Relaxed surfaces of CrSb2 (Pnnm)

Miller indices refer to the conventional cell with roughly a = 6.0 Å, b = 6.9 Å, c = 3.3 Å. A slab's termination, or an adsorbate's site, needn't be the most stable one. Unless it was free, the lattice is the bulk crystal's, which may come from another functional.

A (011) slab with H added as an adsorbate (8 Cr, 1 H and 16 Sb atoms, net moment 1.5 μB), relaxed in RPBE with the first 17 atoms held:
25
Lattice="6.1086 0 0 0 7.7196 0 0 0 26.4066" pbc="T T F"
Sb 5.718 1.741 6.337
Sb 4.62 6.687 6.711
Cr 3.97 3.808 7.399
Sb 2.098 1.638 7.842
Sb 0.791 5.189 7.771
Cr 2.841 6.75 8.816
Cr 5.787 2.891 8.927
Sb 4.735 0.567 10.006
Sb 3.826 4.498 10.108
Sb 0.834 6.509 10.71
Sb 1.694 2.682 10.882
Cr 5.833 4.284 11.924
Cr 2.778 0.396 11.983
Sb 4.749 1.997 13.025
Sb 3.888 5.89 13.196
Sb 0.772 0.182 13.799
Sb 1.68 4.113 13.901
Cr 2.736 1.787 14.99
Cr 5.851 5.715 15.131
Sb 5.099 3.113 16.054
Sb 3.999 7.405 16.372
Cr 0.764 0.922 16.491
Sb 1.705 5.598 17.072
Sb 2.67 2.838 17.631
H 1.307 6.07 18.702

A (011) slab with H added as an adsorbate (8 Cr, 1 H and 16 Sb atoms, net moment 0.3 μB), relaxed in RPBE with the first 17 atoms held:
25
Lattice="6.1086 0 0 0 7.7196 0 0 0 26.4066" pbc="T T F"
Sb 5.718 1.741 6.337
Sb 4.62 6.687 6.711
Cr 3.97 3.808 7.399
Sb 2.098 1.638 7.842
Sb 0.791 5.189 7.771
Cr 2.841 6.75 8.816
Cr 5.787 2.891 8.927
Sb 4.735 0.567 10.006
Sb 3.826 4.498 10.108
Sb 0.834 6.509 10.71
Sb 1.694 2.682 10.882
Cr 5.833 4.284 11.924
Cr 2.778 0.396 11.983
Sb 4.749 1.997 13.025
Sb 3.888 5.89 13.196
Sb 0.772 0.182 13.799
Sb 1.68 4.113 13.901
Cr 2.709 1.762 14.958
Cr 5.901 5.645 15.06
Sb 5.052 3.07 16.069
Sb 3.903 7.219 16.084
Cr 0.546 0.798 16.583
Sb 1.615 5.711 17.117
Sb 2.526 2.861 17.551
H 0.164 0.934 18.171

A (011) slab with H added as an adsorbate (8 Cr, 1 H and 16 Sb atoms, net moment 1.9 μB), relaxed in RPBE with the first 17 atoms held:
25
Lattice="6.1086 0 0 0 7.7196 0 0 0 26.4066" pbc="T T F"
Sb 5.718 1.741 6.337
Sb 4.62 6.687 6.711
Cr 3.97 3.808 7.399
Sb 2.098 1.638 7.842
Sb 0.791 5.189 7.771
Cr 2.841 6.75 8.816
Cr 5.787 2.891 8.927
Sb 4.735 0.567 10.006
Sb 3.826 4.498 10.108
Sb 0.834 6.509 10.71
Sb 1.694 2.682 10.882
Cr 5.833 4.284 11.924
Cr 2.778 0.396 11.983
Sb 4.749 1.997 13.025
Sb 3.888 5.89 13.196
Sb 0.772 0.182 13.799
Sb 1.68 4.113 13.901
Cr 2.719 1.812 15.069
Cr 5.909 5.66 15.068
Sb 3.82 7.202 16.046
Sb 5.054 3.196 16.127
Cr 0.212 0.662 16.465
H 1.676 1.744 16.455
Sb 1.578 5.836 17.182
Sb 2.788 3.206 17.766

A (011) slab with N added as an adsorbate (8 Cr, 1 N and 16 Sb atoms, net moment 1.2 μB), relaxed in RPBE with the first 17 atoms held:
25
Lattice="6.1086 0 0 0 7.7196 0 0 0 26.4066" pbc="T T F"
Sb 5.718 1.741 6.337
Sb 4.62 6.687 6.711
Cr 3.97 3.808 7.399
Sb 2.098 1.638 7.842
Sb 0.791 5.189 7.771
Cr 2.841 6.75 8.816
Cr 5.787 2.891 8.927
Sb 4.735 0.567 10.006
Sb 3.826 4.498 10.108
Sb 0.834 6.509 10.71
Sb 1.694 2.682 10.882
Cr 5.833 4.284 11.924
Cr 2.778 0.396 11.983
Sb 4.749 1.997 13.025
Sb 3.888 5.89 13.196
Sb 0.772 0.182 13.799
Sb 1.68 4.113 13.901
Cr 2.65 1.769 15.049
Cr 5.897 5.655 15.033
Sb 5.021 3.054 15.84
Sb 3.915 7.25 16.105
Cr 0.359 0.837 16.658
Sb 1.576 5.775 17.108
Sb 2.371 2.719 17.636
N 0.679 1.373 18.155

A (011) slab with N added as an adsorbate (8 Cr, 1 N and 16 Sb atoms, net moment 1.4 μB), relaxed in RPBE with the first 17 atoms held:
25
Lattice="6.1086 0 0 0 7.7196 0 0 0 26.4066" pbc="T T F"
Sb 5.718 1.741 6.337
Sb 4.62 6.687 6.711
Cr 3.97 3.808 7.399
Sb 2.098 1.638 7.842
Sb 0.791 5.189 7.771
Cr 2.841 6.75 8.816
Cr 5.787 2.891 8.927
Sb 4.735 0.567 10.006
Sb 3.826 4.498 10.108
Sb 0.834 6.509 10.71
Sb 1.694 2.682 10.882
Cr 5.833 4.284 11.924
Cr 2.778 0.396 11.983
Sb 4.749 1.997 13.025
Sb 3.888 5.89 13.196
Sb 0.772 0.182 13.799
Sb 1.68 4.113 13.901
Cr 2.71 1.795 14.946
Cr 5.94 5.747 15.277
Sb 3.547 7.102 16.039
Sb 5.054 3.099 16.083
Cr 0.593 0.888 16.488
N 5.548 7.152 16.657
Sb 1.535 5.43 17.42
Sb 2.584 2.683 17.603

A (011) slab (8 Cr and 16 Sb atoms, net moment 1.2 μB), relaxed in RPBE with the first 17 atoms held:
24
Lattice="6.1086 0 0 0 7.7196 0 0 0 26.4066" pbc="T T F"
Sb 5.718 1.741 6.337
Sb 4.62 6.687 6.711
Cr 3.97 3.808 7.399
Sb 2.098 1.638 7.842
Sb 0.791 5.189 7.771
Cr 2.841 6.75 8.816
Cr 5.787 2.891 8.927
Sb 4.735 0.567 10.006
Sb 3.826 4.498 10.108
Sb 0.834 6.509 10.71
Sb 1.694 2.682 10.882
Cr 5.833 4.284 11.924
Cr 2.778 0.396 11.983
Sb 4.749 1.997 13.025
Sb 3.888 5.89 13.196
Sb 0.772 0.182 13.799
Sb 1.68 4.113 13.901
Cr 2.734 1.796 14.979
Cr 5.901 5.645 15.091
Sb 5.149 3.043 16.059
Sb 3.828 7.195 16.098
Cr 0.933 0.89 16.503
Sb 1.562 5.717 17.199
Sb 2.666 2.953 17.575
